Relaxed structures from a DFT study of Fe (Im-3m); in shear on (110) along [1-10]

They can include metastable forms, forms that only their symmetry keeps from distorting, and reference structures, such as a clean host or a free molecule. Many lattices were held, and may come from another functional.

The crystal (Fe, net moment 2.1 μB), relaxed in PBEsol with its shear strain held at 1.4% and its other strains free:
{"group": "Immm", "cell": {"a": 2.769, "b": 2.788, "c": 2.808}, "sites": [["Fe", "2a", 0, 0, 0]]}

The crystal (Fe, net moment 2.1 μB), relaxed in PBEsol with its shear strain held at 3.5% and its other strains free:
{"group": "C2/m", "cell": {"a": 3.945, "b": 2.785, "c": 2.741, "beta": 133.98}, "sites": [["Fe", "2a", 0, 0, 0]]}

The crystal (Fe, net moment 2.1 μB), relaxed in PBEsol with its shear strain held at 7% and its other strains free:
{"group": "C2/m", "cell": {"a": 3.953, "b": 2.777, "c": 2.7, "beta": 132.92}, "sites": [["Fe", "2a", 0, 0, 0]]}

The crystal (Fe, net moment 2.1 μB), relaxed in PBEsol with its shear strain held at 10.5% and its other strains free:
{"group": "C2/m", "cell": {"a": 3.965, "b": 2.765, "c": 2.663, "beta": 131.82}, "sites": [["Fe", "2a", 0, 0, 0]]}

The crystal (Fe, net moment 2.1 μB), relaxed in PBEsol with its shear strain held at 14% and its other strains free:
{"group": "C2/m", "cell": {"a": 3.983, "b": 2.746, "c": 2.632, "beta": 130.67}, "sites": [["Fe", "2a", 0, 0, 0]]}

The crystal (Fe, net moment 2.2 μB), relaxed in PBEsol with its shear strain held at 17.5% and its other strains free:
{"group": "C2/m", "cell": {"a": 3.999, "b": 2.727, "c": 2.603, "beta": 129.45}, "sites": [["Fe", "2a", 0, 0, 0]]}

The crystal (Fe, net moment 2.2 μB), relaxed in PBEsol with its shear strain held at 24.5% and its other strains free:
{"group": "C2/m", "cell": {"a": 3.997, "b": 2.696, "c": 2.545, "beta": 126.55}, "sites": [["Fe", "2a", 0, 0, 0]]}

The crystal (Fe, net moment 2.2 μB), relaxed in PBEsol with its shear strain held at 21% and its other strains free:
{"group": "C2/m", "cell": {"a": 4.003, "b": 2.709, "c": 2.574, "beta": 128.07}, "sites": [["Fe", "2a", 0, 0, 0]]}

The crystal (Fe, net moment 2.6 μB), relaxed in r2SCAN with its shear strain held at 1.4% and its other strains free:
{"group": "Immm", "cell": {"a": 2.843, "b": 2.863, "c": 2.883}, "sites": [["Fe", "2a", 0, 0, 0]]}

The crystal (Fe, net moment 2.6 μB), relaxed in r2SCAN with its shear strain held at 3.5% and its other strains free:
{"group": "C2/m", "cell": {"a": 4.049, "b": 2.864, "c": 2.813, "beta": 133.98}, "sites": [["Fe", "2a", 0, 0, 0]]}

The crystal (Fe, net moment 2.6 μB), relaxed in r2SCAN with its shear strain held at 7% and its other strains free:
{"group": "C2/m", "cell": {"a": 4.042, "b": 2.879, "c": 2.758, "beta": 132.95}, "sites": [["Fe", "2a", 0, 0, 0]]}

The crystal (Fe, net moment 2.7 μB), relaxed in r2SCAN with its shear strain held at 10.5% and its other strains free:
{"group": "C2/m", "cell": {"a": 4.049, "b": 2.88, "c": 2.713, "beta": 131.89}, "sites": [["Fe", "2a", 0, 0, 0]]}

The crystal (Fe, net moment 2.7 μB), relaxed in r2SCAN with its shear strain held at 14% and its other strains free:
{"group": "C2/m", "cell": {"a": 4.069, "b": 2.866, "c": 2.678, "beta": 130.83}, "sites": [["Fe", "2a", 0, 0, 0]]}

The crystal (Fe, net moment 2.7 μB), relaxed in r2SCAN with its shear strain held at 17.5% and its other strains free:
{"group": "C2/m", "cell": {"a": 4.095, "b": 2.85, "c": 2.647, "beta": 129.77}, "sites": [["Fe", "2a", 0, 0, 0]]}

The crystal (Fe, net moment 2.7 μB), relaxed in r2SCAN with its shear strain held at 21% and its other strains free:
{"group": "C2/m", "cell": {"a": 4.126, "b": 2.829, "c": 2.618, "beta": 128.72}, "sites": [["Fe", "2a", 0, 0, 0]]}

The crystal (Fe, net moment 2.8 μB), relaxed in r2SCAN with its shear strain held at 28% and its other strains free:
{"group": "C2/m", "cell": {"a": 4.21, "b": 2.769, "c": 2.573, "beta": 126.71}, "sites": [["Fe", "2a", 0, 0, 0]]}

The crystal (Fe, net moment 2.7 μB), relaxed in r2SCAN with its shear strain held at 24.5% and its other strains free:
{"group": "C2/m", "cell": {"a": 4.163, "b": 2.804, "c": 2.593, "beta": 127.7}, "sites": [["Fe", "2a", 0, 0, 0]]}

The crystal (Fe, net moment 2.2 μB), relaxed in RPBE with its shear strain held at 1.4% and its other strains free:
{"group": "Immm", "cell": {"a": 2.841, "b": 2.86, "c": 2.881}, "sites": [["Fe", "2a", 0, 0, 0]]}

The crystal (Fe, net moment 2.2 μB), relaxed in RPBE with its shear strain held at 3.5% and its other strains free:
{"group": "C2/m", "cell": {"a": 4.05, "b": 2.856, "c": 2.814, "beta": 133.97}, "sites": [["Fe", "2a", 0, 0, 0]]}

The crystal (Fe, net moment 2.3 μB), relaxed in RPBE with its shear strain held at 7% and its other strains free:
{"group": "C2/m", "cell": {"a": 4.063, "b": 2.844, "c": 2.776, "beta": 132.9}, "sites": [["Fe", "2a", 0, 0, 0]]}

The crystal (Fe, net moment 2.3 μB), relaxed in RPBE with its shear strain held at 10.5% and its other strains free:
{"group": "C2/m", "cell": {"a": 4.078, "b": 2.831, "c": 2.741, "beta": 131.79}, "sites": [["Fe", "2a", 0, 0, 0]]}

The crystal (Fe, net moment 2.3 μB), relaxed in RPBE with its shear strain held at 14% and its other strains free:
{"group": "C2/m", "cell": {"a": 4.095, "b": 2.817, "c": 2.709, "beta": 130.63}, "sites": [["Fe", "2a", 0, 0, 0]]}

The crystal (Fe, net moment 2.4 μB), relaxed in RPBE with its shear strain held at 17.5% and its other strains free:
{"group": "C2/m", "cell": {"a": 4.124, "b": 2.825, "c": 2.684, "beta": 129.52}, "sites": [["Fe", "2a", 0, 0, 0]]}

The crystal (Fe, net moment 2.5 μB), relaxed in RPBE with its shear strain held at 21% and its other strains free:
{"group": "C2/m", "cell": {"a": 4.166, "b": 2.824, "c": 2.659, "beta": 128.58}, "sites": [["Fe", "2a", 0, 0, 0]]}

The crystal (Fe, net moment 2.6 μB), relaxed in RPBE with its shear strain held at 28% and its other strains free:
{"group": "C2/m", "cell": {"a": 4.233, "b": 2.778, "c": 2.611, "beta": 126.41}, "sites": [["Fe", "2a", 0, 0, 0]]}

The crystal (Fe, net moment 2.6 μB), relaxed in RPBE with its shear strain held at 26.25% and its other strains free:
{"group": "C2/m", "cell": {"a": 4.215, "b": 2.792, "c": 2.623, "beta": 126.94}, "sites": [["Fe", "2a", 0, 0, 0]]}

The crystal (Fe, net moment 2.6 μB), relaxed in RPBE with its shear strain held at 24.5% and its other strains free:
{"group": "C2/m", "cell": {"a": 4.199, "b": 2.805, "c": 2.634, "beta": 127.51}, "sites": [["Fe", "2a", 0, 0, 0]]}

The crystal (Fe, net moment 2.4 μB), relaxed in RPBE with its shear strain held at 15.75% and its other strains free:
{"group": "C2/m", "cell": {"a": 4.105, "b": 2.815, "c": 2.695, "beta": 130.03}, "sites": [["Fe", "2a", 0, 0, 0]]}
